Relaxed crystal structures

Cu2HgSnSeS3 (Cm), relaxed in r2SCANh:
{"group": "Cm", "cell": {"a": 7.998, "b": 7.986, "c": 6.799, "beta": 125.68}, "sites": [["Cu", "4b", 0, 0.2353, 0], ["Hg", "2a", 0.4924, 0, 0.4818], ["Sn", "2a", 0.9861, 0, 0.4836], ["Se", "2a", 0.376, 0, 0.7736], ["S", "2a", 0.8874, 0, 0.7607], ["S", "4b", 0.3526, 0.2614, 0.2086]]}
